Relaxed structures from a DFT study of NH adsorbed on Ru(10-15)

They can include metastable forms and reference structures, such as a clean host or a free molecule. Learned potentials proposed many of the starting structures, and made any amorphous part.

A slab (HNRu80), relaxed in rev-vdW-DF2 with the first 40 atoms held:
82
Lattice="12.5651 0 0 -1.1695 10.7792 0 0 0 22.5" pbc="T T F"
Ru 6.883 0.747 6
Ru 6.591 3.442 6
Ru 6.299 6.136 6
Ru 6.006 8.831 6
Ru 0.308 0.034 6.134
Ru 0.016 2.728 6.134
Ru -0.276 5.423 6.134
Ru -0.569 8.118 6.134
Ru 4.544 1.856 6.804
Ru 4.252 4.551 6.804
Ru 3.96 7.246 6.804
Ru 3.667 9.941 6.804
Ru 10.535 1.143 6.937
Ru 10.242 3.838 6.937
Ru 9.95 6.533 6.937
Ru 9.657 9.227 6.937
Ru 2.498 0.271 7.607
Ru 2.205 2.966 7.607
Ru 1.913 5.661 7.607
Ru 1.621 8.355 7.607
Ru 8.196 2.252 7.741
Ru 7.903 4.947 7.741
Ru 7.611 7.642 7.741
Ru 7.318 10.337 7.741
Ru 0.159 1.381 8.411
Ru -0.134 4.075 8.411
Ru -0.426 6.77 8.411
Ru -0.718 9.465 8.411
Ru 6.149 0.667 8.544
Ru 5.857 3.362 8.544
Ru 5.564 6.057 8.544
Ru 5.272 8.752 8.544
Ru 10.385 2.49 9.214
Ru 10.092 5.185 9.214
Ru 9.8 7.88 9.214
Ru 9.508 10.574 9.214
Ru 3.81 1.777 9.348
Ru 3.518 4.471 9.348
Ru 3.225 7.166 9.348
Ru 2.933 9.861 9.348
Ru 8.35 0.911 10.01
Ru 8.046 3.6 9.989
Ru 7.765 6.293 10.012
Ru 7.472 8.989 10.007
Ru 1.769 0.183 10.109
Ru 1.476 2.895 10.13
Ru 1.185 5.572 10.129
Ru 0.891 8.283 10.109
Ru 6.004 2.013 10.795
Ru 5.707 4.71 10.796
Ru 5.417 7.408 10.796
Ru 5.133 10.101 10.79
Ru 11.969 1.295 10.925
Ru 11.67 3.993 10.926
Ru 11.383 6.693 10.925
Ru 11.084 9.382 10.941
Ru 3.923 0.425 11.647
Ru 3.623 3.124 11.649
Ru 3.332 5.811 11.649
Ru 3.046 8.51 11.647
Ru 9.629 2.407 11.749
Ru 9.046 7.796 11.737
Ru 8.753 10.495 11.738
Ru 9.335 5.105 11.751
Ru 1.611 1.486 12.309
Ru 1.016 6.977 12.308
Ru 0.685 9.615 12.326
Ru 1.344 4.234 12.391
Ru 7.549 0.82 12.47
Ru 7.258 3.514 12.469
Ru 6.96 6.211 12.47
Ru 6.673 8.905 12.469
Ru 11.834 2.573 13.136
Ru 11.528 5.415 13.136
Ru 11.308 8.009 13.082
Ru 11.009 10.773 13.081
Ru 5.323 1.944 13.228
Ru 5.021 4.634 13.23
Ru 4.738 7.33 13.231
Ru 4.441 10.025 13.223
N 0.186 4.109 14.041
H 0.558 4.148 14.999

A slab (HNRu80), relaxed in rev-vdW-DF2 with the first 40 atoms held:
82
Lattice="12.5651 0 0 -1.1695 10.7792 0 0 0 22.5" pbc="T T F"
Ru 6.883 0.747 6
Ru 6.591 3.442 6
Ru 6.299 6.136 6
Ru 6.006 8.831 6
Ru 0.308 0.034 6.134
Ru 0.016 2.728 6.134
Ru -0.276 5.423 6.134
Ru -0.569 8.118 6.134
Ru 4.544 1.856 6.804
Ru 4.252 4.551 6.804
Ru 3.96 7.246 6.804
Ru 3.667 9.941 6.804
Ru 10.535 1.143 6.937
Ru 10.242 3.838 6.937
Ru 9.95 6.533 6.937
Ru 9.657 9.227 6.937
Ru 2.498 0.271 7.607
Ru 2.205 2.966 7.607
Ru 1.913 5.661 7.607
Ru 1.621 8.355 7.607
Ru 8.196 2.252 7.741
Ru 7.903 4.947 7.741
Ru 7.611 7.642 7.741
Ru 7.318 10.337 7.741
Ru 0.159 1.381 8.411
Ru -0.134 4.075 8.411
Ru -0.426 6.77 8.411
Ru -0.718 9.465 8.411
Ru 6.149 0.667 8.544
Ru 5.857 3.362 8.544
Ru 5.564 6.057 8.544
Ru 5.272 8.752 8.544
Ru 10.385 2.49 9.214
Ru 10.092 5.185 9.214
Ru 9.8 7.88 9.214
Ru 9.508 10.574 9.214
Ru 3.81 1.777 9.348
Ru 3.518 4.471 9.348
Ru 3.225 7.166 9.348
Ru 2.933 9.861 9.348
Ru 8.349 0.906 10.017
Ru 8.057 3.604 10.007
Ru 7.763 6.296 10.01
Ru 7.473 8.987 10.007
Ru 1.764 0.192 10.113
Ru 1.471 2.887 10.108
Ru 1.183 5.58 10.111
Ru 0.887 8.274 10.108
Ru 5.99 2.022 10.814
Ru 5.714 4.704 10.791
Ru 5.42 7.411 10.791
Ru 5.114 10.091 10.814
Ru 11.969 1.299 10.932
Ru 11.679 3.997 10.932
Ru 11.384 6.689 10.935
Ru 11.096 9.38 10.932
Ru 3.921 0.426 11.592
Ru 9.624 2.409 11.745
Ru 3.626 3.118 11.657
Ru 9.342 5.105 11.737
Ru 3.348 5.817 11.653
Ru 9.051 7.796 11.736
Ru 3.042 8.511 11.657
Ru 8.748 10.492 11.743
Ru 1.571 1.534 12.317
Ru 1.285 4.23 12.322
Ru 0.996 6.921 12.322
Ru 0.698 9.617 12.316
Ru 7.612 0.827 12.452
Ru 7.274 3.522 12.474
Ru 6.966 6.21 12.467
Ru 6.691 8.9 12.474
Ru 11.882 2.655 13.077
Ru 11.601 5.35 13.079
Ru 11.305 8.043 13.079
Ru 11.004 10.735 13.077
Ru 5.038 4.617 13.225
Ru 4.743 7.351 13.225
Ru 5.305 2.037 13.299
Ru 4.45 9.928 13.299
N 5.322 0.578 14.53
H 4.91 0.533 15.473
